Relaxed structures: P4/mmm TiAl(101) on Pbcm CaNb2O4(010)

2 cells of TiAl(101) on 1 of CaNb2O4(010), with [10-1] along [100]; the film is strained by +3.9% and +2.3% in the plane and −1.1% along its normal. The learned potential PET-MAD placed the film on the substrate, for up to three pairs of terminations. DFT then relaxed up to 6 Å on each side of the interface, with the rest of the substrate held and the rest of the film rigid, and the same atoms of each slab alone.

The interface (10 Al, 8 Ca, 16 Nb, 32 O and 10 Ti atoms), relaxed in r2SCAN+rVV10:
76
Lattice="5.0485 0 0 0 5.8308 0 0 0 50.4" pbc="T T F"
Ca 0.886 4.374 7.544
O 0.046 0.006 8.904
O 0.048 2.904 8.903
O 2.581 4.37 8.888
O 2.55 1.453 8.973
Nb 1.738 0.007 10.224
Nb 4.227 1.455 10.192
Nb 1.739 2.902 10.223
Nb 4.24 4.37 10.184
O 2.591 1.455 11.515
O 0.025 2.923 11.534
O 2.572 4.371 11.493
O 0.023 5.822 11.535
Ca 0.966 1.458 13.121
Ca 4.082 4.373 13.207
O 5.01 0.027 14.801
O 5.01 2.888 14.801
O 2.487 4.373 14.825
O 2.457 1.458 14.868
Nb 3.311 0 16.134
Nb 3.311 2.915 16.134
Nb 0.804 4.373 16.09
Nb 0.804 1.458 16.179
O 2.487 1.458 17.443
O 2.457 4.373 17.4
O 5.01 2.942 17.468
O 5.01 5.804 17.468
Ca 4.082 1.458 19.061
Ca 0.966 4.373 19.147
O 0.039 0.027 20.741
O 0.039 2.888 20.741
O 2.592 1.458 20.808
O 2.561 4.373 20.765
Nb 4.245 4.373 22.03
Nb 1.738 0 22.074
Nb 4.245 1.458 22.119
Nb 1.738 2.915 22.074
O 2.592 4.373 23.34
O 2.561 1.458 23.383
O 0.039 2.942 23.408
O 0.039 5.804 23.408
Ca 0.966 1.458 25.001
Ca 4.082 4.373 25.087
O 5.011 0.005 26.664
O 2.452 1.448 26.723
O 5.009 2.893 26.665
O 2.462 4.362 26.689
Nb 0.796 1.447 28.018
Nb 3.298 2.913 27.977
Nb 0.803 4.362 28.009
Nb 3.297 5.812 27.975
O 2.479 4.362 29.201
O 4.974 0.002 29.261
O 2.493 1.446 29.269
O 4.973 2.888 29.266
Ca 4.147 1.434 30.778
Al 4.2 4.63 33.682
Ti 1.676 0.271 33.811
Al 4.213 1.716 33.804
Ti 1.678 3.148 33.775
Ti 0.092 0.246 36.032
Al 2.604 1.714 36.03
Ti 0.099 3.173 36.022
Al 2.615 4.617 36
Ti 3.538 0.249 38.305
Al 1.012 1.71 38.308
Ti 3.538 3.164 38.305
Al 1.012 4.625 38.308
Ti 1.903 0.248 40.567
Al 4.43 1.709 40.582
Ti 1.903 3.164 40.567
Al 4.43 4.624 40.582
Ti 0.272 0.25 42.789
Ti 0.272 3.165 42.789
Al 2.826 1.705 42.901
Al 2.826 4.62 42.901

The strained slab of P4/mmm TiAl(101) alone (10 Al and 10 Ti atoms), relaxed in r2SCAN+rVV10:
20
Lattice="5.0485 0 0 0 5.8308 0 0 0 22.4" pbc="T T F"
Al 4.154 1.678 6.597
Al 4.154 4.594 6.597
Ti 1.648 0.221 6.706
Ti 1.648 3.136 6.705
Ti 0.048 0.222 8.918
Al 2.573 1.679 8.911
Ti 0.048 3.138 8.918
Al 2.573 4.595 8.911
Ti 3.487 0.221 11.2
Al 0.961 1.682 11.202
Ti 3.487 3.136 11.2
Al 0.961 4.597 11.202
Ti 1.852 0.221 13.461
Al 4.379 1.681 13.476
Ti 1.852 3.136 13.461
Al 4.379 4.596 13.476
Ti 0.221 0.222 15.683
Ti 0.221 3.137 15.683
Al 2.775 1.677 15.796
Al 2.775 4.593 15.796

The interface (10 Al, 8 Ca, 16 Nb, 32 O and 10 Ti atoms), relaxed in r2SCAN+rVV10:
76
Lattice="5.0485 0 0 0 5.8308 0 0 0 50.4" pbc="T T F"
Ca 4.236 1.464 7.458
O 0.015 0.055 8.971
O 2.597 1.456 8.965
O 0.018 2.857 8.974
O 2.575 4.369 8.963
Nb 1.731 2.927 10.223
Nb 4.239 4.371 10.188
Nb 1.731 5.815 10.222
Nb 4.232 1.456 10.346
O 2.532 1.456 11.549
O 2.583 4.372 11.495
O 0.043 2.955 11.589
O 0.044 5.791 11.588
Ca 0.966 1.458 13.166
Ca 4.082 4.373 13.251
O 5.01 0.027 14.845
O 5.01 2.888 14.845
O 2.457 1.458 14.912
O 2.487 4.373 14.87
Nb 0.804 4.373 16.134
Nb 3.311 0 16.178
Nb 0.804 1.458 16.223
Nb 3.311 2.915 16.178
O 2.457 4.373 17.445
O 2.487 1.458 17.487
O 5.01 2.942 17.512
O 5.01 5.804 17.512
Ca 4.082 1.458 19.105
Ca 0.966 4.373 19.191
O 0.039 0.027 20.785
O 0.039 2.888 20.785
O 2.561 4.373 20.809
O 2.592 1.458 20.852
Nb 1.738 0 22.118
Nb 1.738 2.915 22.118
Nb 4.245 4.373 22.074
Nb 4.245 1.458 22.163
O 2.561 1.458 23.427
O 2.592 4.373 23.384
O 0.039 2.942 23.452
O 0.039 5.804 23.452
Ca 0.966 1.458 25.045
Ca 4.082 4.373 25.131
O 5.005 0.018 26.7
O 5.002 2.86 26.697
O 2.517 4.353 26.744
O 2.451 1.434 26.787
Nb 0.82 4.352 27.946
Nb 0.802 1.434 28.096
Nb 3.31 2.877 28.058
Nb 3.312 5.825 28.064
O 2.483 1.437 29.291
O 5.026 2.957 29.289
O 2.436 4.348 29.293
O 5.031 5.738 29.296
Ca 0.805 4.315 30.901
Ti 3.615 0.878 33.824
Al 1.083 2.359 33.77
Al 1.093 5.279 33.843
Ti 3.602 3.821 33.918
Ti 2.033 0.897 36.081
Al 4.544 2.332 36.078
Ti 2.014 3.805 36.106
Al 4.538 5.278 36.097
Ti 0.421 0.888 38.375
Al 2.944 2.349 38.377
Ti 0.421 3.803 38.375
Al 2.944 5.264 38.377
Ti 3.834 0.887 40.637
Ti 3.834 3.803 40.637
Al 1.313 2.348 40.651
Al 1.313 5.263 40.651
Ti 2.203 0.889 42.859
Ti 2.203 3.804 42.859
Al 4.758 2.344 42.971
Al 4.758 5.26 42.971
